Relaxed crystal structures

CsLa2CuSe4 (Cmcm), relaxed in r2SCAN+rVV10:
{"group": "Cmcm", "cell": {"a": 4.312, "b": 15.086, "c": 14.761}, "sites": [["Cs", "4c", 0, 0.104, 0.25], ["La", "8f", 0, 0.3653, 0.0601], ["Cu", "4c", 0, 0.8339, 0.25], ["Se", "4a", 0, 0, 0], ["Se", "4c", 0, 0.4198, 0.25], ["Se", "8f", 0, 0.2597, 0.6132]]}

CsTm2Cu3Se5 (Cmcm), relaxed in r2SCAN+rVV10:
{"group": "Cmcm", "cell": {"a": 4.06, "b": 14.492, "c": 17.087}, "sites": [["Cs", "4c", 0, 0.0603, 0.25], ["Tm", "8f", 0, 0.1934, 0.5922], ["Cu", "4c", 0, 0.3446, 0.25], ["Cu", "8f", 0, 0.4186, 0.5317], ["Se", "4c", 0, 0.7609, 0.25], ["Se", "8f", 0, 0.1682, 0.0691], ["Se", "8f", 0, 0.4371, 0.1132]]}

RbCu2TaSe4 (Ama2), relaxed in r2SCAN+rVV10:
{"group": "Ama2", "cell": {"a": 7.683, "b": 19.154, "c": 5.665}, "sites": [["Rb", "4b", 0.25, 0.1827, 0], ["Cu", "4a", 0, 0, 0.2644], ["Cu", "4b", 0.25, 0.3947, 0.2479], ["Ta", "4b", 0.25, 0.3921, 0.7479], ["Se", "4b", 0.25, 0.2912, 0.496], ["Se", "4b", 0.25, 0.4972, 0.5008], ["Se", "8c", 0.0063, 0.1062, 0.4966]]}

KCu2TaSe4 (Ama2), relaxed in r2SCAN+rVV10:
{"group": "Ama2", "cell": {"a": 7.638, "b": 18.848, "c": 5.633}, "sites": [["K", "4b", 0.25, 0.1833, 0], ["Cu", "4a", 0, 0, 0.2598], ["Cu", "4b", 0.25, 0.3927, 0.2424], ["Ta", "4b", 0.25, 0.3903, 0.7422], ["Se", "4b", 0.25, 0.2873, 0.4916], ["Se", "4b", 0.25, 0.4973, 0.4934], ["Se", "8c", 0.0083, 0.108, 0.4916]]}
